Relaxed structures from a DFT study of gaseous TeO2(OH); name: hydroxodioxotellurium

They can include metastable forms and fragments. An ion may have rearranged or come apart. Learned potentials proposed many of the starting structures.

The neutral form of TeO2(OH) (1 H, 3 O and 1 Te atoms, doublet), relaxed in ωB97X-D3(BJ):
5
pbc="F F F"
Te 0.414 -0.839 0.051
O -1.372 -1.162 0.717
O 1.053 0.174 1.36
O -0.019 0.477 -1.272
H -0.076 1.35 -0.856

The cation of TeO2(OH) (1 H, 3 O and 1 Te atoms, charge +1, singlet), relaxed in ωB97X-D3(BJ):
5
pbc="F F F"
Te 0.482 -0.951 -0.188
O -0.913 -0.675 1.07
O 0.405 -0.094 1.505
O 0.244 0.463 -1.356
H -0.217 1.257 -1.031

The anion of TeO2(OH) (1 H, 3 O and 1 Te atoms, charge -1, singlet), relaxed in ωB97X-D3(BJ):
5
pbc="F F F"
Te 0.298 -0.867 0.106
O -1.363 -1.242 0.702
O 1.087 0.261 1.283
O -0.064 0.51 -1.288
H 0.041 1.339 -0.803
